Relaxed structures: Cmc21 Y3GaO6(110) on Pm-3m Sr3BiN(110)

1 cell of Y3GaO6(110) on 1 of Sr3BiN(110), with [001] along [001]; the film is strained by +4.2% and −3.5% in the plane and −0.4% along its normal. The learned potential PET-MAD placed the film on the substrate, for up to three pairs of terminations. DFT then relaxed up to 6 Å on each side of the interface, with the rest of the substrate held and the rest of the film rigid, and the same atoms of each slab alone.

The interface (6 Bi, 6 Ga, 6 N, 36 O, 18 Sr and 18 Y atoms), relaxed in r2SCAN+rVV10:
90
Lattice="5.2091 0 0 0 7.3668 0 0 0 56" pbc="T T F"
Sr 2.605 2.093 6.858
Sr 0.003 7.148 8.181
N 2.601 0.215 8.25
Bi 0.001 3.574 8.389
Sr 2.607 5.397 9.917
Sr 2.605 1.712 10.266
Bi 0 0 11.944
Sr 0 3.683 11.944
N 2.605 3.683 11.944
Sr 2.605 1.842 13.785
Sr 2.605 5.525 13.785
Sr 0 0 15.627
N 2.605 0 15.627
Bi 0 3.683 15.627
Sr 2.605 1.842 17.469
Sr 2.605 5.525 17.469
Bi 0 0 19.311
Sr 0 3.683 19.311
N 2.605 3.683 19.311
Sr 2.605 1.842 21.152
Sr 2.605 5.525 21.152
Sr 5.208 0.015 22.973
Bi 5.201 3.619 22.979
N 2.609 7.346 22.993
Sr 2.582 5.341 24.668
Sr 2.599 1.687 25.001
Bi 0.059 7.232 26.544
N 2.56 3.766 26.587
Sr 5.17 3.414 26.812
Sr 2.666 5.556 28.159
O 4.703 3.037 29.495
Y 0.051 0.828 29.63
O 4.442 6.158 29.907
Ga 0.062 4.573 30.378
O 1.87 4.762 30.473
O 1.649 0.786 31.034
Y 2.874 2.791 31.121
O 4.186 1.072 31.556
Y 3.072 6.423 31.739
O 4.306 4.347 31.983
O 1.71 2.978 32.992
Y 0.473 0.896 33.148
O 1.637 6.273 33.436
O 4.275 6.601 33.673
Y 0.217 4.648 33.882
O 4.458 2.551 34.419
Ga 2.656 2.719 34.567
O 1.763 1.197 35.146
Y 2.841 6.569 35.291
O 1.856 4.012 35.646
O 4.461 4.921 36.136
Y 0.236 2.366 36.491
O 4.364 0.374 36.635
Ga 0.044 6.211 37.233
O 1.851 6.381 37.363
Y 2.821 4.306 37.921
O 1.662 2.34 38.132
O 4.249 2.702 38.324
Y 3.074 0.682 38.615
O 4.306 5.956 38.812
O 1.703 4.62 39.838
Y 0.471 2.524 40.036
O 1.644 0.506 40.331
O 4.266 0.868 40.52
Y 0.216 6.269 40.731
O 4.456 4.194 41.288
Ga 2.65 4.366 41.417
O 1.763 2.837 42.016
Y 2.841 0.842 42.161
O 1.856 5.652 42.516
O 4.461 6.561 43.006
Y 0.236 4.006 43.361
O 4.364 2.014 43.505
Ga 0.044 0.484 44.103
O 1.845 0.646 44.243
Y 2.811 5.922 44.837
O 1.656 3.987 44.989
O 4.247 4.297 45.244
Y 3.073 2.334 45.476
O 4.284 0.237 45.644
O 1.679 6.157 46.749
Y 0.429 4.199 46.999
O 1.569 2.157 47.069
Y 0.251 0.345 47.508
O 4.255 2.385 47.627
O 4.38 5.864 48.112
Ga 2.602 5.981 48.449
Y 2.611 2.342 48.892
O 1.858 4.354 48.898
O 1.989 0.24 49.129

The strained slab of Cmc21 Y3GaO6(110) alone (6 Ga, 36 O and 18 Y atoms), relaxed in r2SCAN+rVV10:
60
Lattice="5.2091 0 0 0 7.3668 0 0 0 33.6" pbc="T T F"
O 4.576 2.95 7.006
Y 5.203 0.847 7.24
O 4.449 6.203 7.23
Ga 5.192 4.576 7.691
O 1.763 4.695 8.031
O 1.637 0.811 8.505
Y 2.841 2.842 8.635
O 4.16 1.03 9.055
Y 3.02 6.359 9.135
O 4.272 4.397 9.387
O 1.674 2.953 10.497
Y 0.451 0.86 10.656
O 1.621 6.265 10.889
O 4.242 6.571 11.136
Y 0.192 4.635 11.299
O 4.433 2.539 11.882
Ga 2.634 2.703 12.056
O 1.74 1.178 12.619
Y 2.817 6.551 12.764
O 1.833 3.994 13.119
O 4.438 4.902 13.609
Y 0.213 2.348 13.963
O 4.341 0.355 14.107
Ga 0.021 6.192 14.706
O 1.828 6.363 14.836
Y 2.798 4.288 15.394
O 1.639 2.321 15.604
O 4.226 2.683 15.797
Y 3.051 0.664 16.087
O 4.283 5.938 16.285
O 1.68 4.601 17.311
Y 0.448 2.506 17.509
O 1.621 0.488 17.803
O 4.243 0.85 17.993
Y 0.193 6.251 18.204
O 4.433 4.176 18.761
Ga 2.627 4.348 18.89
O 1.74 2.818 19.488
Y 2.817 0.824 19.633
O 1.833 5.634 19.988
O 4.438 6.542 20.479
Y 0.213 3.988 20.833
O 4.341 1.995 20.977
Ga 0.021 0.466 21.576
O 1.821 0.628 21.716
Y 2.788 5.903 22.309
O 1.633 3.969 22.462
O 4.224 4.278 22.717
Y 3.05 2.315 22.948
O 4.261 0.219 23.117
O 1.656 6.139 24.222
O 1.546 2.138 24.542
Y 0.406 4.18 24.471
Y 0.228 0.327 24.981
O 4.232 2.367 25.1
O 4.356 5.845 25.584
Ga 2.578 5.963 25.922
Y 2.588 2.323 26.365
O 1.835 4.335 26.371
O 1.966 0.222 26.602
